Relaxed surfaces of MoMnO4 (C2/m)

Miller indices refer to the conventional cell with roughly a = 10.5 Å, b = 9.5 Å, c = 7.2 Å, beta = 106.3°. A slab's termination, or an adsorbate's site, needn't be the most stable one. Unless it was free, the lattice is the bulk crystal's, which may come from another functional.

A (110) slab with H2O added as an adsorbate (H2Mn16Mo16O65), relaxed in r2SCAN+U with the first 28 atoms held:
99
Lattice="8.9697 0 0 0.1161 11.1041 0 0 0 26.8992" pbc="T T F"
O 5.102 4.965 6.252
O 0.669 10.529 6.267
O 2.03 2.088 6.413
O 2.158 4.868 6.381
O 6.571 7.637 6.43
O 6.699 10.417 6.375
O 8.076 1.962 6.477
O 3.653 7.509 6.494
O 5.233 1.897 6.636
O 7.908 5.042 6.599
O 0.805 7.455 6.569
O 3.477 10.592 6.609
Mn 3.764 3.397 6.668
Mn 8.307 8.946 6.668
Mn 0.43 3.57 6.765
Mn 4.972 9.121 6.774
Mo 1.875 0.351 6.977
Mo 6.698 1.012 7.039
Mo 6.418 5.892 6.974
Mo 2.254 6.574 7.029
O 1.597 0.427 8.706
O 3.896 3.36 8.734
O 6.134 5.943 8.704
O 8.521 8.898 8.726
O 6.875 0.817 8.769
O 0.36 3.929 8.805
O 2.376 6.405 8.766
O 4.923 9.484 8.813
Mo 4.164 3.155 10.452
Mo 8.954 3.843 10.506
Mo 8.703 8.677 10.451
Mo 4.536 9.39 10.512
Mn 1.461 0.613 10.785
Mn 7.092 0.792 10.832
O 8.815 2.067 10.805
O 5.647 2.309 10.797
O 7.435 4.637 10.824
Mn 5.978 6.146 10.824
Mn 2.676 6.315 10.824
O 4.384 7.606 10.794
O 1.179 7.791 10.838
O 2.998 10.166 10.772
O 2.83 2.205 11.136
O 7.319 7.76 11.058
O 4.279 4.815 11.186
O 8.821 10.336 11.23
O 1.287 4.776 11.338
O 5.822 10.37 11.327
O 1.318 0.87 12.98
O 5.822 6.427 13.148
O 7.259 0.921 13.151
O 2.873 6.431 13.179
O 4.284 9.082 13.152
O 8.71 3.496 13.283
O 8.687 6.588 13.396
O 4.156 1.06 13.484
Mn 1.145 5.062 13.522
Mn 9.01 10.465 13.542
Mn 5.691 10.614 13.521
O 2.773 3.636 13.585
O 1.492 8.949 13.609
O 7.294 9.147 13.572
Mo 2.627 1.835 13.772
O 5.92 3.469 13.852
Mn 4.444 4.939 13.905
Mo 7.197 7.361 13.855
Mo 2.994 8.12 13.877
Mo 7.4 2.551 13.983
O 2.252 1.677 15.469
O 0.965 5.347 15.602
O 7.009 7.222 15.586
O 3.363 7.954 15.577
O 0.314 10.363 15.625
O 5.65 10.859 15.599
O 7.805 2.251 15.654
O 4.376 4.791 16.018
Mo 0.89 5.343 17.35
Mo 5.345 10.915 17.327
Mo 0.526 10.195 17.351
Mn 2.168 1.983 17.474
O 3.66 0.514 17.65
Mn 6.919 7.688 17.592
Mn 3.54 7.877 17.62
Mn 7.859 2.326 17.705
O 6.468 3.943 17.684
Mo 4.929 4.756 17.706
O 1.962 9.257 17.754
O 0.656 3.601 17.853
O 2.39 6.094 17.941
O 8.507 6.314 17.899
O 5.239 6.542 17.929
O 5.252 9.192 17.896
O 0.503 0.795 18.001
O 8.095 9.326 17.967
O 6.471 0.827 18.081
O 3.578 3.324 18.125
H 3.494 3.486 19.082
O 4.553 4.791 19.684
H 4.713 5.636 20.111

A (110) slab with H2O added as an adsorbate (H2Mn16Mo16O65), relaxed in r2SCAN+U with the first 28 atoms held:
99
Lattice="8.9697 0 0 0.1161 11.1041 0 0 0 26.8992" pbc="T T F"
O 5.102 4.965 6.252
O 0.669 10.529 6.267
O 2.03 2.088 6.413
O 2.158 4.868 6.381
O 6.571 7.637 6.43
O 6.699 10.417 6.375
O 8.076 1.962 6.477
O 3.653 7.509 6.494
O 5.233 1.897 6.636
O 7.908 5.042 6.599
O 0.805 7.455 6.569
O 3.477 10.592 6.609
Mn 3.764 3.397 6.668
Mn 8.307 8.946 6.668
Mn 0.43 3.57 6.765
Mn 4.972 9.121 6.774
Mo 1.875 0.351 6.977
Mo 6.698 1.012 7.039
Mo 6.418 5.892 6.974
Mo 2.254 6.574 7.029
O 1.597 0.427 8.706
O 3.896 3.36 8.734
O 6.134 5.943 8.704
O 8.521 8.898 8.726
O 6.875 0.817 8.769
O 0.36 3.929 8.805
O 2.376 6.405 8.766
O 4.923 9.484 8.813
Mo 4.149 3.126 10.447
Mo 8.698 8.672 10.45
Mo 8.941 3.827 10.505
Mo 4.513 9.376 10.508
Mn 1.443 0.598 10.801
Mn 7.067 0.75 10.846
O 8.789 2.054 10.822
O 5.612 2.244 10.758
O 7.416 4.61 10.82
Mn 5.98 6.146 10.814
Mn 2.648 6.307 10.835
O 4.369 7.597 10.796
O 2.969 10.14 10.775
O 1.171 7.79 10.862
O 7.319 7.745 11.024
O 2.799 2.189 11.088
O 4.268 4.785 11.225
O 8.794 10.331 11.236
O 1.246 4.768 11.364
O 5.773 10.343 11.367
O 1.319 0.828 13.01
O 2.8 6.417 13.13
O 5.8 6.445 13.074
O 7.239 0.859 13.182
O 4.228 9.041 13.262
O 8.75 3.419 13.367
O 5.922 3.425 13.452
Mn 8.968 10.435 13.54
O 4.121 1.063 13.558
O 2.725 3.584 13.603
Mn 4.431 4.885 13.573
Mn 1.098 5.044 13.576
O 7.24 9.127 13.571
Mn 5.634 10.588 13.588
O 8.596 6.547 13.659
O 1.441 8.925 13.759
Mo 2.576 1.8 13.871
Mo 7.333 2.534 13.93
Mo 7.081 7.366 13.947
Mo 2.937 8.055 13.947
O 2.191 1.648 15.571
O 4.823 4.716 15.623
O 6.674 7.327 15.642
O 3.306 7.747 15.626
O 9.015 10.467 15.619
O 7.448 2.374 15.668
O 1.121 5.234 15.676
O 5.385 10.799 15.673
Mo 0.375 10.217 17.318
Mo 4.833 4.595 17.367
Mo 0.733 5.284 17.385
Mo 5.186 10.861 17.413
Mn 2.108 2.064 17.605
O 8.163 6.071 17.649
O 1.885 9.347 17.576
Mn 7.74 2.262 17.712
Mn 6.64 7.61 17.72
Mn 3.324 7.8 17.686
O 3.362 3.731 17.833
O 3.631 0.661 17.866
O 0.522 3.549 17.95
O 0.399 0.788 18.033
O 6.232 3.697 17.952
O 4.887 6.299 17.993
O 5.031 9.128 17.969
O 8.044 9.225 17.979
O 6.458 0.625 18.073
O 1.945 6.291 18.195
O 7.049 7.537 19.941
H 7.745 8.21 19.942
H 7.498 6.709 20.141

A (110) slab with H2O added as an adsorbate (H2Mn16Mo16O65), relaxed in r2SCAN+U with the first 28 atoms held:
99
Lattice="8.9697 0 0 0.1161 11.1041 0 0 0 26.8992" pbc="T T F"
O 5.102 4.965 6.252
O 0.669 10.529 6.267
O 2.03 2.088 6.413
O 2.158 4.868 6.381
O 6.571 7.637 6.43
O 6.699 10.417 6.375
O 8.076 1.962 6.477
O 3.653 7.509 6.494
O 5.233 1.897 6.636
O 7.908 5.042 6.599
O 0.805 7.455 6.569
O 3.477 10.592 6.609
Mn 3.764 3.397 6.668
Mn 8.307 8.946 6.668
Mn 0.43 3.57 6.765
Mn 4.972 9.121 6.774
Mo 1.875 0.351 6.977
Mo 6.698 1.012 7.039
Mo 6.418 5.892 6.974
Mo 2.254 6.574 7.029
O 1.597 0.427 8.706
O 3.896 3.36 8.734
O 6.134 5.943 8.704
O 8.521 8.898 8.726
O 6.875 0.817 8.769
O 0.36 3.929 8.805
O 2.376 6.405 8.766
O 4.923 9.484 8.813
Mo 4.145 3.122 10.448
Mo 8.701 8.676 10.449
Mo 8.939 3.827 10.504
Mo 4.521 9.375 10.509
Mn 1.438 0.59 10.807
Mn 7.074 0.759 10.849
O 8.797 2.053 10.816
O 5.612 2.254 10.794
O 7.409 4.605 10.814
Mn 5.985 6.15 10.8
Mn 2.643 6.305 10.835
O 4.365 7.596 10.8
O 1.172 7.783 10.832
O 2.983 10.147 10.791
O 7.316 7.761 11.04
O 2.797 2.177 11.074
O 4.263 4.776 11.24
O 8.807 10.335 11.231
O 1.249 4.768 11.357
O 5.787 10.336 11.365
O 1.286 0.862 13.04
O 5.844 6.407 13.034
O 7.239 0.862 13.164
O 2.815 6.413 13.157
O 8.698 3.456 13.342
O 4.282 9.01 13.289
Mn 4.437 4.879 13.544
O 8.655 6.596 13.507
O 1.464 8.951 13.54
O 4.1 1.03 13.551
O 2.707 3.584 13.564
Mn 1.1 5.039 13.577
O 7.253 9.127 13.611
Mn 8.972 10.439 13.564
Mn 5.641 10.593 13.58
O 5.899 3.389 13.777
Mo 2.575 1.808 13.875
Mo 7.13 7.344 13.884
Mo 2.92 8.081 13.916
Mo 7.377 2.494 14.002
O 2.222 1.713 15.583
O 4.438 4.918 15.621
O 6.797 7.181 15.595
O 3.142 7.898 15.639
O 0.323 10.325 15.627
O 7.708 2.184 15.687
O 0.852 5.301 15.659
O 5.521 10.82 15.679
Mo 4.794 4.664 17.316
Mo 0.692 5.32 17.403
Mo 0.438 10.163 17.364
Mo 5.222 10.84 17.408
O 6.318 3.828 17.539
Mn 2.156 2.071 17.618
Mn 6.706 7.61 17.624
Mn 3.365 7.807 17.691
O 3.601 0.555 17.79
Mn 7.804 2.265 17.775
O 1.867 9.253 17.84
O 0.598 3.576 17.925
O 8.217 6.184 17.922
O 5.09 9.094 17.942
O 7.984 9.256 17.894
O 0.436 0.757 18.012
O 3.536 3.621 17.994
O 4.971 6.336 18.039
O 2.09 6.181 18.05
O 6.387 0.67 18.181
H 6.7 1.853 20.043
O 7.41 2.507 19.99
H 6.992 3.36 20.145

A (110) slab with H2O added as an adsorbate (H2Mn16Mo16O65), relaxed in r2SCAN+U with the first 28 atoms held:
99
Lattice="8.9697 0 0 0.1161 11.1041 0 0 0 26.8992" pbc="T T F"
O 5.102 4.965 6.252
O 0.669 10.529 6.267
O 2.03 2.088 6.413
O 2.158 4.868 6.381
O 6.571 7.637 6.43
O 6.699 10.417 6.375
O 8.076 1.962 6.477
O 3.653 7.509 6.494
O 5.233 1.897 6.636
O 7.908 5.042 6.599
O 0.805 7.455 6.569
O 3.477 10.592 6.609
Mn 3.764 3.397 6.668
Mn 8.307 8.946 6.668
Mn 0.43 3.57 6.765
Mn 4.972 9.121 6.774
Mo 1.875 0.351 6.977
Mo 6.698 1.012 7.039
Mo 6.418 5.892 6.974
Mo 2.254 6.574 7.029
O 1.597 0.427 8.706
O 3.896 3.36 8.734
O 6.134 5.943 8.704
O 8.521 8.898 8.726
O 6.875 0.817 8.769
O 0.36 3.929 8.805
O 2.376 6.405 8.766
O 4.923 9.484 8.813
Mo 4.149 3.125 10.446
Mo 8.7 8.671 10.45
Mo 8.94 3.828 10.504
Mo 4.514 9.376 10.508
Mn 1.441 0.597 10.801
Mn 7.07 0.752 10.843
O 8.791 2.055 10.821
O 5.612 2.244 10.762
O 7.414 4.609 10.82
Mn 5.982 6.148 10.813
Mn 2.645 6.305 10.834
O 4.367 7.598 10.801
O 2.973 10.142 10.782
O 1.172 7.787 10.856
O 7.319 7.748 11.028
O 2.799 2.187 11.084
O 4.266 4.784 11.229
O 8.799 10.33 11.236
O 1.244 4.77 11.366
O 5.776 10.341 11.367
O 1.308 0.836 13.017
O 2.804 6.412 13.14
O 5.813 6.44 13.074
O 7.241 0.858 13.174
O 4.241 9.031 13.28
O 8.735 3.43 13.363
O 5.909 3.414 13.481
Mn 8.966 10.434 13.545
O 4.114 1.057 13.558
O 2.715 3.586 13.598
Mn 4.429 4.886 13.559
Mn 1.093 5.046 13.583
O 7.239 9.129 13.58
Mn 5.631 10.59 13.583
O 8.607 6.565 13.656
O 1.443 8.93 13.71
Mo 2.572 1.803 13.871
Mo 7.334 2.528 13.933
Mo 2.93 8.058 13.945
Mo 7.086 7.368 13.952
O 2.19 1.658 15.571
O 4.795 4.738 15.615
O 3.254 7.775 15.637
O 9.045 10.418 15.631
O 7.473 2.349 15.667
O 1.076 5.234 15.685
O 6.691 7.317 15.651
O 5.402 10.793 15.672
Mo 0.388 10.21 17.339
Mo 4.834 4.604 17.358
Mo 0.722 5.282 17.402
Mo 5.192 10.861 17.41
Mn 2.116 2.069 17.602
O 1.894 9.349 17.632
Mn 7.744 2.26 17.715
O 8.165 6.081 17.706
Mn 6.643 7.615 17.734
Mn 3.321 7.801 17.699
O 3.382 3.721 17.842
O 3.631 0.655 17.853
O 6.248 3.712 17.916
O 0.402 0.792 18.025
O 0.528 3.544 17.959
O 4.885 6.307 17.988
O 5.039 9.13 17.971
O 8.06 9.226 18.019
O 6.457 0.63 18.078
O 1.955 6.273 18.193
O 7.023 7.557 19.976
H 7.666 8.28 19.974
H 7.546 6.761 20.123

A (110) slab with NH3 added as an adsorbate (H3Mn16Mo16NO64), relaxed in r2SCAN+U with the first 28 atoms held:
100
Lattice="8.9697 0 0 0.1161 11.1041 0 0 0 26.8992" pbc="T T F"
O 5.102 4.965 6.252
O 0.669 10.529 6.267
O 2.03 2.088 6.413
O 2.158 4.868 6.381
O 6.571 7.637 6.43
O 6.699 10.417 6.375
O 8.076 1.962 6.477
O 3.653 7.509 6.494
O 5.233 1.897 6.636
O 7.908 5.042 6.599
O 0.805 7.455 6.569
O 3.477 10.592 6.609
Mn 3.764 3.397 6.668
Mn 8.307 8.946 6.668
Mn 0.43 3.57 6.765
Mn 4.972 9.121 6.774
Mo 1.875 0.351 6.977
Mo 6.698 1.012 7.039
Mo 6.418 5.892 6.974
Mo 2.254 6.574 7.029
O 1.597 0.427 8.706
O 3.896 3.36 8.734
O 6.134 5.943 8.704
O 8.521 8.898 8.726
O 6.875 0.817 8.769
O 0.36 3.929 8.805
O 2.376 6.405 8.766
O 4.923 9.484 8.813
Mo 4.145 3.122 10.448
Mo 8.701 8.678 10.45
Mo 8.938 3.827 10.504
Mo 4.523 9.374 10.509
Mn 1.438 0.588 10.808
Mn 7.078 0.763 10.85
O 8.799 2.053 10.814
O 5.612 2.255 10.799
O 7.408 4.605 10.812
Mn 5.986 6.151 10.8
Mn 2.644 6.306 10.834
O 4.367 7.593 10.795
O 1.171 7.784 10.829
O 2.986 10.147 10.788
O 7.316 7.764 11.044
O 2.795 2.177 11.071
O 4.264 4.774 11.241
O 8.807 10.337 11.23
O 1.249 4.769 11.354
O 5.793 10.338 11.357
O 1.284 0.865 13.045
O 5.848 6.403 13.037
O 7.241 0.867 13.17
O 2.815 6.418 13.152
O 8.691 3.466 13.333
O 4.283 9.011 13.258
O 4.106 1.038 13.518
Mn 4.442 4.874 13.548
O 8.661 6.602 13.496
O 1.466 8.959 13.524
O 2.707 3.586 13.553
Mn 1.104 5.041 13.568
O 7.256 9.127 13.619
Mn 8.974 10.443 13.584
Mn 5.642 10.594 13.56
Mo 2.583 1.811 13.864
O 5.905 3.39 13.852
Mo 7.136 7.341 13.885
Mo 2.923 8.09 13.901
Mo 7.393 2.493 14.02
O 2.253 1.714 15.577
O 4.356 4.952 15.622
O 0.845 5.305 15.646
O 6.817 7.167 15.598
O 3.15 7.923 15.625
O 0.351 10.309 15.648
O 5.481 10.799 15.648
O 7.783 2.158 15.688
Mo 4.792 4.665 17.295
O 6.326 3.835 17.416
Mo 0.714 5.316 17.391
Mo 0.465 10.152 17.386
Mo 5.218 10.824 17.382
Mn 2.177 2.066 17.606
Mn 6.73 7.596 17.628
Mn 3.393 7.798 17.673
O 3.602 0.537 17.798
Mn 7.777 2.26 17.786
O 0.641 3.577 17.921
O 8.245 6.171 17.945
O 5.111 9.077 17.927
O 1.893 9.241 17.862
O 8.02 9.236 17.923
O 0.46 0.744 18.045
O 3.577 3.597 18.015
O 2.122 6.17 18.027
O 5 6.323 18.044
O 6.404 0.644 18.113
N 7.514 2.672 19.974
H 6.555 2.464 20.226
H 7.696 3.638 20.217
H 8.116 2.082 20.535

A (110) slab with NH3 added as an adsorbate (H3Mn16Mo16NO64), relaxed in r2SCAN+U with the first 28 atoms held:
100
Lattice="8.9697 0 0 0.1161 11.1041 0 0 0 26.8992" pbc="T T F"
O 5.102 4.965 6.252
O 0.669 10.529 6.267
O 2.03 2.088 6.413
O 2.158 4.868 6.381
O 6.571 7.637 6.43
O 6.699 10.417 6.375
O 8.076 1.962 6.477
O 3.653 7.509 6.494
O 5.233 1.897 6.636
O 7.908 5.042 6.599
O 0.805 7.455 6.569
O 3.477 10.592 6.609
Mn 3.764 3.397 6.668
Mn 8.307 8.946 6.668
Mn 0.43 3.57 6.765
Mn 4.972 9.121 6.774
Mo 1.875 0.351 6.977
Mo 6.698 1.012 7.039
Mo 6.418 5.892 6.974
Mo 2.254 6.574 7.029
O 1.597 0.427 8.706
O 3.896 3.36 8.734
O 6.134 5.943 8.704
O 8.521 8.898 8.726
O 6.875 0.817 8.769
O 0.36 3.929 8.805
O 2.376 6.405 8.766
O 4.923 9.484 8.813
Mo 4.144 3.121 10.448
Mo 8.701 8.677 10.45
Mo 8.94 3.825 10.504
Mo 4.523 9.372 10.509
Mn 1.44 0.588 10.806
Mn 7.078 0.763 10.846
O 8.8 2.049 10.809
O 5.61 2.252 10.797
O 7.41 4.605 10.81
Mn 5.987 6.15 10.801
Mn 2.647 6.305 10.829
O 4.37 7.588 10.784
O 1.173 7.787 10.835
O 2.986 10.147 10.782
O 7.316 7.761 11.041
O 2.792 2.18 11.074
O 4.271 4.77 11.248
O 8.809 10.333 11.238
O 1.256 4.768 11.348
O 5.799 10.337 11.349
O 1.287 0.861 13.051
O 2.814 6.418 13.137
O 5.839 6.412 13.053
O 7.239 0.869 13.166
O 4.266 9.027 13.213
O 8.687 3.473 13.301
O 4.116 1.042 13.486
O 8.657 6.599 13.478
O 2.705 3.581 13.569
Mn 4.441 4.872 13.552
Mn 1.102 5.042 13.555
O 1.462 8.95 13.586
O 7.246 9.126 13.617
Mn 8.97 10.441 13.58
Mn 5.642 10.593 13.55
Mo 2.595 1.801 13.863
O 5.906 3.389 13.852
Mo 7.14 7.341 13.889
Mo 2.938 8.085 13.892
Mo 7.399 2.498 14.006
O 2.296 1.674 15.581
O 4.377 4.954 15.626
O 0.851 5.311 15.633
O 6.845 7.172 15.608
O 3.233 7.898 15.602
O 5.441 10.808 15.637
O 7.808 2.173 15.671
O 0.272 10.33 15.654
Mo 4.812 4.667 17.298
O 6.343 3.831 17.42
Mo 0.736 5.315 17.38
Mo 0.469 10.155 17.383
Mo 5.237 10.828 17.378
Mn 2.206 2.057 17.608
Mn 6.761 7.595 17.637
Mn 3.422 7.797 17.654
Mn 7.813 2.264 17.766
O 1.93 9.259 17.783
O 3.649 0.561 17.851
O 0.672 3.574 17.901
O 8.262 6.151 17.948
O 5.141 9.081 17.918
O 0.49 0.743 18.048
O 3.591 3.607 18.017
O 2.143 6.179 18.008
O 5.024 6.326 18.047
O 8.066 9.209 17.972
O 6.462 0.625 18.067
N 7.559 2.711 19.947
H 7.348 3.694 20.079
H 6.781 2.168 20.303
H 8.378 2.489 20.5

A (110) slab with NH3 added as an adsorbate (H3Mn16Mo16NO64), relaxed in r2SCAN+U with the first 28 atoms held:
100
Lattice="8.9697 0 0 0.1161 11.1041 0 0 0 26.8992" pbc="T T F"
O 5.102 4.965 6.252
O 0.669 10.529 6.267
O 2.03 2.088 6.413
O 2.158 4.868 6.381
O 6.571 7.637 6.43
O 6.699 10.417 6.375
O 8.076 1.962 6.477
O 3.653 7.509 6.494
O 5.233 1.897 6.636
O 7.908 5.042 6.599
O 0.805 7.455 6.569
O 3.477 10.592 6.609
Mn 3.764 3.397 6.668
Mn 8.307 8.946 6.668
Mn 0.43 3.57 6.765
Mn 4.972 9.121 6.774
Mo 1.875 0.351 6.977
Mo 6.698 1.012 7.039
Mo 6.418 5.892 6.974
Mo 2.254 6.574 7.029
O 1.597 0.427 8.706
O 3.896 3.36 8.734
O 6.134 5.943 8.704
O 8.521 8.898 8.726
O 6.875 0.817 8.769
O 0.36 3.929 8.805
O 2.376 6.405 8.766
O 4.923 9.484 8.813
Mo 4.142 3.124 10.446
Mo 8.697 8.67 10.448
Mo 8.929 3.831 10.503
Mo 4.51 9.38 10.508
Mn 1.429 0.595 10.798
O 8.776 2.063 10.835
O 5.601 2.238 10.77
O 7.397 4.601 10.813
Mn 5.974 6.151 10.815
Mn 2.635 6.298 10.842
O 4.354 7.608 10.828
O 1.168 7.777 10.838
O 2.971 10.145 10.793
Mn 7.057 0.748 10.853
O 7.317 7.747 11.025
O 2.787 2.186 11.07
O 4.249 4.787 11.223
O 8.784 10.336 11.224
O 1.213 4.779 11.389
O 5.758 10.333 11.394
O 1.297 0.841 12.995
O 5.836 6.412 13.043
O 7.232 0.849 13.2
O 2.803 6.4 13.179
O 8.723 3.416 13.435
O 4.276 8.98 13.407
O 5.894 3.406 13.489
O 1.446 8.939 13.523
Mn 8.961 10.434 13.534
O 4.089 1.033 13.618
O 2.716 3.579 13.562
Mn 4.42 4.885 13.555
Mn 1.079 5.04 13.614
O 7.247 9.124 13.597
Mn 5.623 10.581 13.631
O 8.582 6.561 13.819
Mo 2.547 1.807 13.867
Mo 7.307 2.516 13.969
Mo 7.041 7.37 13.984
Mo 2.88 8.061 13.96
O 2.105 1.709 15.555
O 4.744 4.736 15.618
O 6.507 7.35 15.644
O 0.287 10.352 15.597
O 7.398 2.324 15.706
O 1.17 5.144 15.713
O 3.003 7.845 15.69
O 5.459 10.781 15.733
Mo 0.355 10.194 17.338
Mo 4.75 4.603 17.362
Mo 0.688 5.254 17.396
O 8.123 6.077 17.539
Mo 5.133 10.858 17.454
Mn 2.021 2.069 17.583
Mn 6.595 7.607 17.73
Mn 3.223 7.801 17.741
O 3.524 0.626 17.783
Mn 7.645 2.259 17.758
O 3.295 3.714 17.835
O 7.904 9.291 17.846
O 1.778 9.307 17.872
O 0.299 0.792 17.994
O 0.435 3.536 17.997
O 6.162 3.732 17.954
O 4.777 6.302 18.001
O 4.938 9.136 18.034
O 6.316 0.679 18.216
O 1.863 6.26 18.257
N 6.896 7.432 19.949
H 7.891 7.427 20.139
H 6.497 6.59 20.346
H 6.492 8.229 20.427
